Relaxed point defects in CaTiGeO5 (C2/c)

Each is one defect in a periodic cell, named by the atoms that it adds and removes. Nearby atoms may have rearranged, and its site needn't be the most stable one. Unless it was free, the lattice is the bulk crystal's, which may come from another functional.

As in place of one Ge atom (AsCa24Ge23O120Ti24, charge +1), relaxed in r2SCAN:
192
Lattice="0.9159 0 13.0668 9.5474 -8.8813 -6.5152 9.5474 8.8813 -6.5152" pbc="T T T"
O 18.375 0.594 -11.399
O 15.81 0.516 -10.262
Ti 17.655 -0.003 -9.765
O 14.73 -2.594 -9.078
O 13.598 -5.034 -8.141
Ge 13.6 -1.617 -8.134
O 16.934 -0.591 -8.134
Ca 13.604 1.54 -8.14
O 13.606 3.848 -8.141
O 12.463 -2.591 -7.195
O 15.802 1.847 -7.194
O 11.035 -4.943 -7.013
O 14.365 -0.511 -6.989
O 11.035 3.933 -7.003
Ti 12.884 -4.441 -6.517
Ti 16.216 0.001 -6.498
Ti 12.883 4.444 -6.505
O 14.718 -3.925 -6.002
O 11.377 0.495 -6.004
O 18.061 0.518 -6.004
O 9.935 -1.891 -5.759
O 16.629 -1.845 -5.81
O 13.285 2.591 -5.82
O 9.96 7.035 -5.825
Ca 8.828 -6.01 -4.882
O 12.143 -3.838 -4.877
As 8.83 -2.837 -4.88
Ge 15.5 -2.821 -4.867
Ca 12.192 -1.538 -4.871
O 8.828 0.589 -4.883
O 15.498 0.6 -4.867
Ge 12.156 1.615 -4.875
Ca 8.828 2.91 -4.883
Ca 15.495 2.9 -4.873
O 12.163 5.038 -4.877
Ge 8.828 6.062 -4.882
O 7.719 -1.89 -4.008
O 11.037 -6.263 -3.94
O 14.371 -1.844 -3.92
O 11.025 2.593 -3.934
O 7.695 7.036 -3.94
O 9.56 -3.875 -3.758
O 6.281 0.495 -3.762
O 12.934 0.513 -3.734
O 9.593 4.951 -3.742
Ti 4.773 -4.441 -3.252
Ti 11.52 -4.445 -3.23
Ti 8.124 0.047 -3.227
Ti 14.787 0.006 -3.235
Ti 11.436 4.443 -3.245
O 6.623 -4.945 -2.755
O 9.949 -0.517 -2.756
O 6.622 3.931 -2.764
O 13.29 3.935 -2.752
O 9.953 8.376 -2.754
O 13.308 -4.947 -2.748
O 16.628 -0.504 -2.738
O 8.519 -7.029 -2.571
O 5.193 -2.592 -2.572
O 11.859 -2.592 -2.552
O 8.518 1.847 -2.554
O 11.851 6.29 -2.557
O 15.2 1.857 -2.542
Ca 10.713 -7.331 -1.616
Ge 7.388 -6.061 -1.62
O 10.7 -5.013 -1.645
Ca 7.364 -2.922 -1.56
Ca 14.079 -2.883 -1.595
Ge 4.056 -1.617 -1.632
Ge 10.723 -1.619 -1.609
Ge 17.4 -1.615 -1.601
O 7.391 -0.623 -1.643
O 14.06 -0.586 -1.602
Ca 4.051 1.539 -1.627
Ca 10.733 1.545 -1.603
Ca 17.406 1.549 -1.599
Ge 7.38 2.833 -1.613
Ge 14.047 2.819 -1.619
O 10.724 3.844 -1.613
Ca 7.391 5.988 -1.618
Ge 10.721 7.268 -1.614
O 2.927 -2.593 -0.687
O 9.586 -2.592 -0.675
O 16.27 -2.592 -0.657
O 6.258 1.838 -0.687
O 12.927 1.852 -0.66
O 9.593 6.289 -0.672
O 8.158 -4.958 -0.473
O 4.832 -0.513 -0.493
O 11.495 -0.51 -0.471
O 18.168 -0.505 -0.462
O 8.154 3.933 -0.475
O 14.814 3.937 -0.47
Ti 10.001 -4.438 0.017
Ti 0.002 -0.003 -0.001
Ti 6.673 -0.005 0.007
Ti 13.343 0.002 0.031
Ti 10.006 4.443 0.021
O 5.189 -3.929 0.501
O 11.848 -3.928 0.509
O 1.847 0.516 0.497
O 8.518 0.507 0.504
O 15.188 0.52 0.523
O 11.852 4.949 0.515
O 10.415 -6.28 0.702
O 7.082 -1.851 0.705
O 13.755 -1.845 0.715
O 3.748 2.6 0.697
O 10.417 2.592 0.711
O 17.084 2.616 0.724
O 9.285 -3.841 1.649
Ca 2.613 -1.537 1.637
Ca 9.288 -1.538 1.65
O 5.955 0.59 1.636
Ge 2.614 1.624 1.635
Ca 5.953 2.899 1.637
O 9.285 5.039 1.649
Ge 9.285 -7.257 1.651
Ca 12.621 -5.981 1.659
Ge 5.951 -2.825 1.652
Ge 12.622 -2.824 1.651
Ca 15.96 -1.537 1.664
O 12.617 0.592 1.666
Ge 9.286 1.614 1.651
Ge 15.958 1.623 1.666
Ca 12.616 2.901 1.664
Ge 12.619 6.061 1.653
Ca 9.287 7.345 1.651
O 8.156 -6.28 2.599
O 4.816 -1.845 2.586
O 11.49 -1.849 2.597
O 8.154 2.592 2.591
O 14.824 2.6 2.603
O 11.49 7.037 2.596
O 10.058 -8.362 2.791
O 6.723 -3.929 2.796
O 13.383 -3.928 2.802
O 3.385 0.521 2.779
O 10.055 0.508 2.798
O 6.719 4.949 2.786
O 13.401 4.958 2.788
Ti 8.571 -4.438 3.282
Ti 15.238 -4.437 3.29
Ti 5.229 0.001 3.271
Ti 11.901 -0.003 3.295
Ti 8.566 4.443 3.28
O 10.415 -4.959 3.771
O 7.078 -0.513 3.773
O 13.742 -0.513 3.793
O 10.419 3.934 3.773
O 12.318 -7.034 3.979
O 8.988 -2.593 3.974
O 5.646 1.85 3.961
O 12.314 1.84 3.987
O 8.981 6.288 3.972
Ge 11.185 -6.06 4.92
O 7.876 -5.012 4.947
Ca 4.497 -2.881 4.895
Ca 11.211 -2.919 4.858
Ge 7.853 -1.62 4.909
O 4.513 -0.586 4.904
O 11.184 -0.622 4.944
Ca 7.838 1.543 4.903
Ge 4.525 2.818 4.919
Ge 11.192 2.835 4.913
O 7.851 3.843 4.914
Ca 11.185 5.989 4.919
O 3.372 1.857 5.842
O 10.054 -7.029 5.87
O 6.719 -2.592 5.857
O 10.055 1.849 5.855
O 1.944 -0.502 6.037
O 8.625 -0.517 6.056
O 5.283 3.935 6.051
Ti 7.054 -4.446 6.531
Ti 3.785 0.007 6.536
Ti 10.448 0.047 6.53
Ti 7.136 4.443 6.545
O 5.638 0.513 7.035
O 8.979 4.95 7.045
O 9.016 -3.882 7.07
O 4.2 -1.844 7.221
O 7.547 2.592 7.235
O 6.428 -3.837 8.177
Ca 6.381 -1.538 8.168
O 3.075 0.601 8.168
Ge 6.417 1.614 8.175
O 6.408 5.038 8.177
O 5.287 2.59 9.12
Ti 2.356 0.002 9.8
O 4.206 -0.51 10.291
O 1.64 -0.591 11.435

As in place of one Ge atom (AsCa10Ge9O50Ti10, charge +1), relaxed in HSE06:
80
Lattice="6.2123 4.4406 -6.5213 7.1282 4.4406 6.5455 10.0054 -4.4406 0.0182" pbc="T T T"
O 15.5 0.568 -4.878
Ge 12.164 1.618 -4.885
Ca 8.82 2.887 -4.873
O 4.368 2.589 -3.938
O 11.046 2.601 -3.94
O 12.943 0.514 -3.758
O 9.618 4.959 -3.755
Ti 8.118 0.005 -3.252
Ti 14.777 -0.006 -3.241
Ti 11.445 4.435 -3.238
O 9.957 -0.516 -2.756
O 6.603 3.93 -2.738
O 13.277 3.934 -2.723
O 8.517 1.847 -2.565
O 15.174 1.844 -2.561
O 11.856 6.283 -2.556
Ca 10.754 1.542 -1.676
Ge 10.717 -1.606 -1.606
O 7.433 -0.558 -1.583
O 14.053 -0.581 -1.608
Ca 4.058 1.566 -1.634
Ca 17.375 1.561 -1.613
Ge 7.395 2.825 -1.622
Ge 14.058 2.82 -1.606
Ge 20.755 2.828 -1.596
O 10.734 3.841 -1.594
O 17.37 3.877 -1.634
Ca 14.041 5.97 -1.551
O 9.61 -2.602 -0.668
O 6.275 1.845 -0.672
O 12.932 1.843 -0.666
O 9.608 6.292 -0.684
O 16.266 6.286 -0.657
O 4.833 -0.515 -0.519
O 11.5 -0.499 -0.493
O 8.181 3.931 -0.499
O 14.84 3.916 -0.471
O 21.513 3.94 -0.476
Ti 6.597 -0.009 -0.006
Ti 13.336 0.003 0.018
Ti 16.674 4.439 0.031
Ti 9.987 4.492 -0.002
Ti 13.351 8.87 0.024
O 1.833 0.5 0.517
O 11.827 4.936 0.546
O 18.51 4.955 0.533
O 15.158 0.515 0.55
O 8.548 0.561 0.559
O 7.07 -1.828 0.702
O 13.735 -1.845 0.708
O 17.08 2.596 0.71
O 13.729 7.025 0.71
O 10.381 2.553 0.768
O 5.963 0.584 1.648
Ge 2.615 1.613 1.636
Ca 5.929 2.89 1.626
O 9.286 5.026 1.648
Ca 9.285 -1.588 1.656
O 12.598 0.591 1.656
As 9.291 1.607 1.653
Ge 15.964 1.615 1.662
Ca 12.657 2.889 1.657
Ca 19.289 2.906 1.668
O 15.958 5.024 1.661
Ge 12.615 6.046 1.666
O 8.192 2.551 2.528
O 11.506 -1.83 2.593
O 14.854 2.592 2.625
O 16.756 0.494 2.768
O 10.029 0.57 2.759
O 13.41 4.944 2.786
Ti 11.977 -0.011 3.301
Ti 8.579 4.491 3.304
O 13.753 -0.511 3.794
O 10.395 3.928 3.791
O 12.31 1.846 3.978
O 18.968 1.842 3.997
Ca 14.532 1.574 4.944
Ge 11.166 2.81 4.906
O 7.845 3.831 4.891

As in place of one Ge atom (AsCa10Ge9O50Ti10, charge -1), loosely relaxed in HSE06:
80
Lattice="6.2123 4.4406 -6.5213 7.1282 4.4406 6.5455 10.0054 -4.4406 0.0182" pbc="T T T"
Ti 16.178 0.022 -6.495
Ge 12.145 1.591 -4.898
Ca 8.857 2.911 -4.912
O 15.449 0.617 -4.845
O 4.369 2.604 -3.944
O 11.065 2.601 -3.941
O 12.9 0.478 -3.759
O 9.653 4.954 -3.798
Ti 11.48 4.454 -3.263
Ti 14.753 0.015 -3.244
O 9.896 -0.481 -2.685
O 6.592 3.948 -2.747
O 13.291 3.992 -2.676
O 8.486 1.84 -2.58
O 11.82 6.334 -2.605
O 15.146 1.86 -2.536
O 7.211 -0.658 -1.757
O 17.242 3.916 -1.68
Ge 10.704 -1.605 -1.596
O 14.061 -0.567 -1.599
Ca 10.681 1.541 -1.581
Ca 17.362 1.588 -1.612
Ge 7.376 2.83 -1.638
Ge 14.047 2.847 -1.582
Ge 20.679 2.842 -1.627
O 10.748 3.858 -1.639
Ca 4.068 1.605 -1.521
Ca 14.014 6.062 -1.509
O 9.561 -2.583 -0.678
O 6.302 1.818 -0.677
O 12.911 1.853 -0.666
O 9.573 6.278 -0.703
O 16.244 6.316 -0.654
O 11.537 -0.535 -0.47
O 21.479 3.905 -0.462
O 8.166 3.958 -0.537
O 4.842 -0.594 -0.362
O 14.803 3.922 -0.413
Ti 6.777 -0.082 -0.019
Ti 13.343 0.024 0.027
Ti 9.997 4.425 0.001
Ti 16.647 4.459 0.027
O 8.618 0.198 0.21
O 15.205 0.515 0.479
O 1.812 0.553 0.545
O 18.496 4.935 0.508
O 11.84 4.987 0.482
O 7.087 -1.922 0.68
O 13.778 -1.828 0.743
O 10.354 2.577 0.685
O 17.09 2.604 0.695
O 13.737 7.069 0.733
As 8.995 1.663 1.484
Ca 9.299 -1.554 1.571
O 6.104 0.564 1.649
Ge 15.996 1.578 1.636
Ca 6.021 2.854 1.579
Ca 12.592 2.891 1.646
O 9.328 4.991 1.649
Ge 12.603 6.07 1.643
O 12.68 0.603 1.666
Ge 2.627 1.644 1.651
Ca 19.295 2.855 1.669
O 15.968 5.041 1.654
O 10.03 0.532 2.441
O 11.493 -1.833 2.602
O 14.877 2.56 2.579
O 16.799 0.423 2.69
O 13.413 4.933 2.696
O 8.601 2.627 3.107
Ti 11.761 0.059 3.215
Ti 8.665 4.424 3.34
Ti 15.214 4.42 3.278
O 13.634 -0.465 3.849
O 12.18 1.875 3.915
O 10.521 4.169 3.948
O 18.97 1.915 3.988
Ca 14.455 1.519 4.89
Ge 11.168 2.884 4.957
O 7.796 3.985 4.979

As in place of one Ge atom (AsCa10Ge9O50Ti10, atomic moments summing to 0.9 μB), loosely relaxed in HSE06:
80
Lattice="6.2123 4.4406 -6.5213 7.1282 4.4406 6.5455 10.0054 -4.4406 0.0182" pbc="T T T"
O 15.494 0.567 -4.882
Ge 12.173 1.601 -4.883
Ca 8.85 2.887 -4.899
O 4.375 2.589 -3.939
O 11.056 2.592 -3.933
O 12.93 0.486 -3.743
O 9.595 4.956 -3.731
Ti 11.454 4.443 -3.262
Ti 8.108 -0.007 -3.229
Ti 14.775 -0.008 -3.24
O 9.982 -0.519 -2.786
O 6.614 3.961 -2.756
O 13.283 3.936 -2.713
O 15.167 1.844 -2.56
O 8.512 1.855 -2.576
O 11.862 6.288 -2.536
Ca 10.743 1.543 -1.679
Ge 10.722 -1.61 -1.623
O 7.465 -0.587 -1.644
O 14.054 -0.584 -1.606
Ca 4.082 1.541 -1.61
Ca 17.378 1.57 -1.622
Ge 7.389 2.843 -1.634
Ge 14.051 2.813 -1.6
Ge 20.759 2.833 -1.591
O 10.726 3.83 -1.576
O 17.373 3.869 -1.639
Ca 14.04 5.966 -1.558
O 9.617 -2.604 -0.682
O 12.919 1.836 -0.67
O 6.241 1.911 -0.705
O 9.604 6.302 -0.686
O 16.243 6.257 -0.681
O 4.735 -0.489 -0.514
O 11.5 -0.503 -0.504
O 14.829 3.899 -0.458
O 21.512 3.942 -0.465
O 8.184 3.953 -0.512
Ti 6.639 0.003 0.013
Ti 13.329 -0.003 0.02
Ti 9.993 4.495 -0.025
Ti 16.664 4.445 0.052
O 1.826 0.509 0.526
O 15.152 0.516 0.543
O 18.508 4.932 0.539
O 11.837 4.953 0.532
O 8.628 0.547 0.563
O 7.112 -1.894 0.731
O 13.727 -1.84 0.723
O 17.083 2.586 0.703
O 13.741 7.033 0.713
O 10.41 2.579 0.787
Ca 9.269 -1.583 1.649
Ca 5.944 2.886 1.59
O 9.287 5.034 1.647
O 15.971 5.035 1.643
O 5.932 0.613 1.704
O 12.586 0.592 1.652
Ge 2.61 1.615 1.652
As 9.315 1.619 1.655
Ge 15.965 1.611 1.656
Ca 12.663 2.893 1.658
Ca 19.28 2.896 1.678
Ge 12.622 6.051 1.66
O 8.186 2.557 2.508
O 11.496 -1.824 2.595
O 14.85 2.584 2.605
O 16.755 0.482 2.754
O 10.035 0.602 2.798
O 13.407 4.941 2.774
Ti 11.974 0.002 3.322
Ti 8.592 4.484 3.288
O 10.38 3.88 3.749
O 13.755 -0.503 3.803
O 12.313 1.842 3.993
O 18.982 1.833 4
Ge 11.158 2.811 4.921
O 7.847 3.83 4.891
Ca 14.517 1.582 4.981
Ti 7.144 4.435 6.542

Nb in place of one Ti atom (Ca24Ge24NbO120Ti23, charge +1), loosely relaxed in r2SCAN:
192
Lattice="0.9159 0 13.0668 9.5474 -8.8813 -6.5152 9.5474 8.8813 -6.5152" pbc="T T T"
O 18.361 0.64 -11.375
O 15.811 0.515 -10.263
Ti 17.621 -0.02 -9.693
O 14.734 -2.594 -9.078
O 13.603 -5.038 -8.14
Ge 13.602 -1.615 -8.14
O 16.925 -0.608 -8.113
Ca 13.595 1.542 -8.139
O 13.607 3.846 -8.14
O 12.471 -2.59 -7.197
O 15.793 1.847 -7.179
O 11.039 -4.946 -7.011
O 14.371 -0.51 -6.994
O 11.039 3.932 -7.022
Ti 12.889 -4.429 -6.512
Ti 9.547 0 -6.515
Ti 16.195 0.014 -6.457
Ti 12.882 4.438 -6.508
O 14.735 -3.92 -6.017
O 11.395 0.51 -6.02
O 18.053 0.512 -5.992
O 9.961 -1.847 -5.827
O 16.625 -1.836 -5.795
O 13.292 2.595 -5.815
O 9.96 7.016 -5.775
O 12.158 -3.849 -4.879
Ge 8.829 -2.814 -4.881
Ge 15.494 -2.82 -4.862
Ca 12.157 -1.543 -4.878
O 8.827 0.593 -4.885
O 15.484 0.605 -4.857
Ge 12.158 1.617 -4.878
Ca 8.826 2.888 -4.883
Ca 15.489 2.909 -4.859
O 12.153 5.03 -4.877
Ca 8.774 -5.935 -4.79
Ge 8.807 6.023 -4.849
O 11.017 -6.287 -3.939
O 7.692 -1.842 -3.945
O 14.357 -1.847 -3.924
O 11.029 2.592 -3.935
O 7.688 7.041 -3.944
O 9.596 -3.912 -3.727
O 6.258 0.51 -3.746
O 12.922 0.509 -3.732
O 9.583 4.931 -3.712
Ti 4.774 -4.441 -3.257
Ti 8.11 0.001 -3.255
Ti 4.774 4.44 -3.257
Ti 11.444 -4.432 -3.24
Ti 14.749 -0.007 -3.222
Ti 11.445 4.43 -3.24
O 6.63 -4.965 -2.773
O 13.29 -4.957 -2.754
O 9.955 -0.514 -2.758
O 16.619 -0.509 -2.752
O 6.62 3.931 -2.758
O 13.29 3.928 -2.75
O 9.939 8.366 -2.755
O 5.188 -2.597 -2.565
O 11.857 -2.595 -2.552
O 8.524 1.845 -2.564
O 11.857 6.288 -2.563
O 8.512 -7.049 -2.527
O 15.175 1.844 -2.546
Ca 10.721 -7.341 -1.606
Ge 7.379 -6.057 -1.6
O 10.721 -5.04 -1.614
Ca 7.395 -2.901 -1.627
Ca 14.045 -2.907 -1.59
Ge 4.058 -1.62 -1.622
Ge 10.722 -1.617 -1.614
Ge 17.363 -1.647 -1.634
O 7.39 -0.599 -1.624
O 14.057 -0.603 -1.598
Ca 4.073 1.542 -1.636
Ca 10.719 1.537 -1.61
Ca 17.349 1.561 -1.629
Ge 7.394 2.822 -1.623
Ge 14.05 2.823 -1.6
O 10.732 3.839 -1.609
Ca 7.373 5.964 -1.587
Ge 10.723 7.259 -1.619
O 2.919 -2.59 -0.68
O 9.592 -2.595 -0.675
O 16.249 -2.602 -0.663
O 6.264 1.844 -0.684
O 12.92 1.846 -0.661
O 9.592 6.287 -0.673
O 8.15 -4.946 -0.469
O 4.823 -0.508 -0.485
O 11.492 -0.512 -0.471
O 18.13 -0.53 -0.473
O 8.162 3.925 -0.475
O 14.832 3.929 -0.468
Ti 10.001 -4.439 0.017
Nb 0 0 0
Ti 6.679 -0.003 0.001
Ti 13.332 0.003 0.036
Ti 10.009 4.438 0.02
O 5.178 -3.93 0.505
O 11.849 -3.925 0.512
O 1.881 0.529 0.51
O 8.519 0.512 0.508
O 15.187 0.508 0.522
O 11.861 4.945 0.506
O 10.419 -6.288 0.71
O 7.09 -1.846 0.698
O 13.747 -1.844 0.721
O 3.762 2.601 0.7
O 10.419 2.595 0.712
O 17.091 2.589 0.717
Ca 12.637 -5.965 1.624
O 9.279 -3.84 1.646
Ge 5.961 -2.824 1.637
Ca 9.292 -1.538 1.647
O 5.954 0.602 1.635
Ca 5.966 2.907 1.627
Ge 12.632 6.057 1.638
Ca 9.29 7.34 1.643
Ge 9.288 -7.26 1.656
Ge 12.616 -2.823 1.66
Ca 2.662 -1.562 1.666
Ca 15.938 -1.543 1.673
O 12.62 0.599 1.661
Ge 2.647 1.647 1.671
Ge 9.288 1.617 1.651
Ge 15.953 1.619 1.659
Ca 12.616 2.9 1.663
O 9.29 5.039 1.651
O 8.154 -6.289 2.6
O 4.836 -1.845 2.583
O 11.487 -1.846 2.601
O 8.153 2.595 2.589
O 14.822 2.596 2.602
O 11.499 7.048 2.564
O 10.071 -8.367 2.792
O 6.72 -3.928 2.787
O 13.391 -3.932 2.795
O 3.391 0.508 2.789
O 10.056 0.513 2.794
O 6.721 4.957 2.792
O 13.381 4.964 2.809
Ti 8.566 -4.431 3.277
Ti 5.261 0.006 3.259
Ti 11.901 -0.002 3.292
Ti 8.566 4.432 3.277
O 10.428 -4.931 3.749
O 7.088 -0.509 3.769
O 13.753 -0.51 3.783
O 10.415 3.911 3.764
O 12.323 -7.042 3.98
O 8.982 -2.592 3.972
O 5.654 1.847 3.961
O 12.318 1.842 3.982
O 8.993 6.287 3.976
Ca 11.235 5.935 4.828
Ge 11.204 -6.024 4.886
O 7.858 -5.031 4.914
Ca 4.522 -2.909 4.896
Ca 11.185 -2.889 4.92
Ge 7.852 -1.618 4.915
O 4.527 -0.605 4.894
O 11.183 -0.594 4.921
Ca 7.854 1.543 4.915
Ge 4.517 2.819 4.899
Ge 11.182 2.813 4.918
O 7.852 3.848 4.916
O 10.051 -7.017 5.811
O 3.386 1.835 5.832
O 6.718 -2.595 5.852
O 10.049 1.846 5.864
O 1.957 -0.512 6.028
O 8.616 -0.511 6.057
O 5.276 3.919 6.054
Ti 7.128 -4.438 6.545
Ti 3.816 -0.014 6.495
Ti 7.122 4.429 6.549
O 5.64 0.51 7.031
O 8.972 4.945 7.048
O 8.971 -3.933 7.059
O 4.218 -1.847 7.216
O 7.54 2.59 7.234
O 3.086 0.607 8.15
O 6.404 -3.846 8.177
Ca 6.416 -1.543 8.176
Ge 6.409 1.615 8.177
O 6.408 5.037 8.177
O 5.277 2.594 9.115
Ti 2.39 0.019 9.73
O 4.199 -0.516 10.299
O 1.649 -0.64 11.412

Nb in place of one Ti atom (Ca10Ge10NbO50Ti9, charge +1), loosely relaxed in HSE06:
80
Lattice="6.2123 4.4406 -6.5213 7.1282 4.4406 6.5455 10.0054 -4.4406 0.0182" pbc="T T T"
O 15.486 0.624 -4.86
Ge 12.169 1.613 -4.882
Ca 8.868 2.875 -4.849
O 4.37 2.6 -3.948
O 11.055 2.602 -3.941
O 12.95 0.509 -3.754
O 9.621 4.959 -3.741
Ti 8.111 -0.001 -3.253
Ti 11.478 4.444 -3.279
Ti 14.746 -0.026 -3.16
O 9.955 -0.497 -2.768
O 6.6 3.924 -2.75
O 13.304 3.902 -2.765
O 8.515 1.845 -2.572
O 11.87 6.282 -2.561
O 15.179 1.824 -2.518
Ca 14.123 5.955 -1.7
Ge 10.744 -1.588 -1.647
O 7.412 -0.59 -1.618
O 14.061 -0.601 -1.594
Ca 4.052 1.538 -1.603
Ca 17.38 1.541 -1.582
Ca 10.737 1.552 -1.626
Ge 7.391 2.82 -1.629
Ge 14.059 2.818 -1.593
Ge 20.712 2.798 -1.635
O 17.394 3.849 -1.6
O 10.756 3.854 -1.619
O 9.608 -2.586 -0.717
O 6.278 1.837 -0.682
O 9.602 6.269 -0.695
O 16.276 6.291 -0.654
O 12.936 1.848 -0.649
O 4.849 -0.511 -0.508
O 11.514 -0.504 -0.506
O 8.184 3.923 -0.509
O 14.843 3.946 -0.498
O 21.484 3.912 -0.486
Nb 0.003 0.001 -0.003
Ti 6.683 -0.007 -0.005
Ti 10.027 4.419 -0.038
Ti 16.668 4.447 0.046
Ti 13.323 0.023 0.078
O 1.866 0.529 0.526
O 8.509 0.494 0.536
O 15.166 0.517 0.547
O 11.837 4.944 0.544
O 18.503 4.951 0.547
O 7.076 -1.852 0.693
O 13.749 -1.829 0.733
O 10.415 2.593 0.688
O 17.073 2.603 0.721
O 13.744 7.026 0.754
O 5.957 0.591 1.639
Ge 9.293 1.622 1.631
Ca 5.971 2.899 1.62
Ca 19.299 2.901 1.641
O 9.29 5.04 1.632
Ca 9.227 -1.513 1.741
O 12.595 0.587 1.657
Ge 2.639 1.643 1.674
Ge 15.959 1.62 1.668
Ca 12.613 2.889 1.665
O 15.939 5.03 1.657
Ge 12.609 6.028 1.684
O 11.481 -1.842 2.6
O 8.172 2.617 2.556
O 14.835 2.595 2.611
O 10.048 0.539 2.803
O 16.752 0.515 2.788
O 13.396 4.937 2.806
Ti 8.604 4.465 3.2
Ti 11.872 -0.004 3.318
O 13.729 -0.52 3.779
O 10.402 3.931 3.792
O 12.297 1.837 3.98
O 18.982 1.84 3.985
Ca 14.483 1.565 4.887
Ge 11.182 2.828 4.921
O 7.865 3.817 4.897

Nb in place of one Ti atom (Ca10Ge10NbO50Ti9, atomic moments summing to 0.9 μB), loosely relaxed in HSE06:
80
Lattice="6.2123 4.4406 -6.5213 7.1282 4.4406 6.5455 10.0054 -4.4406 0.0182" pbc="T T T"
Ge 12.163 1.619 -4.871
Ca 8.842 2.891 -4.87
O 15.502 0.631 -4.823
O 4.382 2.593 -3.948
O 11.044 2.607 -3.936
O 12.946 0.505 -3.754
O 9.628 4.997 -3.7
Ti 8.112 0 -3.254
Ti 11.466 4.458 -3.259
Ti 14.76 -0.027 -3.186
O 9.963 -0.47 -2.773
O 13.304 3.917 -2.755
O 6.608 3.925 -2.741
O 8.51 1.844 -2.568
O 15.183 1.831 -2.52
O 11.871 6.28 -2.536
Ca 14.102 5.969 -1.656
Ge 10.728 -1.577 -1.642
O 7.409 -0.586 -1.616
O 14.067 -0.598 -1.593
Ca 4.021 1.542 -1.572
Ca 17.381 1.536 -1.597
Ca 10.741 1.561 -1.629
Ge 7.383 2.811 -1.622
Ge 14.063 2.823 -1.599
Ge 20.698 2.798 -1.622
O 10.749 3.846 -1.615
O 17.41 3.846 -1.604
O 9.561 -2.52 -0.735
O 6.262 1.831 -0.682
O 12.939 1.858 -0.655
O 9.578 6.243 -0.707
O 16.284 6.282 -0.673
O 4.854 -0.523 -0.514
O 11.529 -0.484 -0.521
O 8.171 3.908 -0.495
O 14.851 3.941 -0.495
O 21.367 3.947 -0.482
Nb 0.003 0.001 -0.001
Ti 6.678 -0.011 -0.002
Ti 10.018 4.42 -0.018
Ti 16.674 4.452 0.041
Ti 13.333 0.023 0.059
O 1.989 0.497 0.513
O 8.502 0.499 0.533
O 15.181 0.533 0.532
O 11.824 4.925 0.558
O 18.499 4.962 0.552
O 7.07 -1.842 0.71
O 13.776 -1.801 0.746
O 10.414 2.583 0.692
O 17.09 2.609 0.719
O 13.792 6.962 0.77
O 5.942 0.593 1.64
Ge 9.29 1.617 1.637
Ca 5.972 2.904 1.634
Ca 19.327 2.897 1.615
O 9.286 5.037 1.63
Ca 9.249 -1.527 1.696
O 12.604 0.596 1.651
Ge 2.656 1.643 1.659
Ge 15.97 1.629 1.659
Ca 12.611 2.882 1.667
O 15.944 5.027 1.652
Ge 12.625 6.019 1.679
O 11.481 -1.84 2.572
O 8.169 2.609 2.558
O 14.843 2.597 2.605
O 10.05 0.523 2.792
O 16.744 0.515 2.779
O 13.391 4.912 2.809
Ti 8.591 4.465 3.228
Ti 11.886 -0.019 3.299
O 13.723 -0.559 3.736
O 10.41 3.936 3.789
O 12.309 1.833 3.973
O 18.97 1.848 3.983
Ca 14.511 1.55 4.904
Ge 11.19 2.822 4.907
O 7.857 3.809 4.86

P in place of one Ge atom (Ca10Ge9O50PTi10, charge -1), loosely relaxed in r2SCAN:
80
Lattice="6.2123 4.4406 -6.5213 7.1282 4.4406 6.5455 10.0054 -4.4406 0.0182" pbc="T T T"
Ti 6.242 4.417 -6.492
O 15.553 0.58 -4.851
Ca 8.813 2.886 -4.86
Ge 12.185 1.615 -4.82
O 4.351 2.588 -3.948
O 11.002 2.604 -3.939
O 12.962 0.549 -3.662
O 9.591 5.017 -3.673
Ti 14.901 -0.065 -3.155
Ti 8.099 0.053 -3.232
Ti 11.462 4.43 -3.24
O 13.342 3.777 -2.904
O 9.959 -0.551 -2.811
O 6.586 3.78 -2.585
O 8.536 1.84 -2.489
O 15.245 1.796 -2.486
O 12.004 6.224 -2.497
Ca 14.399 5.854 -2.124
Ca 10.801 1.541 -1.711
Ca 4.046 1.55 -1.657
Ca 17.464 1.613 -1.718
Ge 10.859 7.302 -1.664
Ge 10.715 -1.614 -1.621
O 7.439 -0.595 -1.553
O 14.018 -0.589 -1.591
Ge 14.068 2.791 -1.617
O 10.871 3.841 -1.579
O 17.592 3.845 -1.497
Ge 7.515 2.777 -1.316
O 9.627 -2.606 -0.667
O 6.15 1.749 -0.734
O 8.309 4.292 -0.743
O 16.277 6.269 -0.657
O 12.934 1.888 -0.616
O 14.891 3.978 -0.614
O 9.753 6.416 -0.61
O 4.753 -0.527 -0.488
O 11.471 -0.458 -0.53
O 21.572 4.015 -0.514
Ti 6.535 -0.035 -0.016
Ti 16.701 4.423 0.029
Ti 10.046 4.591 -0.038
Ti 13.296 0.017 0.05
O 1.883 0.472 0.505
O 15.153 0.472 0.592
O 10.097 2.539 0.6
O 11.876 4.872 0.622
O 18.497 4.937 0.638
O 7.047 -1.85 0.698
O 13.677 -1.844 0.693
O 8.453 0.521 0.739
O 17.055 2.587 0.726
P 8.618 2.062 0.804
O 13.755 7.066 0.8
O 5.876 0.625 1.645
O 12.544 0.603 1.644
O 9.295 5.062 1.628
Ge 2.58 1.62 1.656
Ge 15.916 1.637 1.678
Ca 19.286 2.931 1.712
O 15.899 5.036 1.67
Ge 12.642 6.04 1.696
Ca 9.184 -1.453 1.786
Ca 12.468 2.876 1.773
Ca 5.679 2.948 1.865
O 8.11 2.619 2.202
O 11.42 -1.842 2.566
O 14.77 2.614 2.598
O 16.716 0.571 2.85
O 13.371 4.946 2.881
O 10.019 0.479 3.037
Ti 11.703 0.046 3.265
Ti 8.555 4.469 3.259
O 13.926 -0.614 3.607
O 10.425 3.87 3.696
O 12.351 1.837 4.011
O 18.982 1.824 3.996
O 7.919 3.739 4.841
Ca 14.566 1.539 4.865
Ge 11.163 2.797 4.89
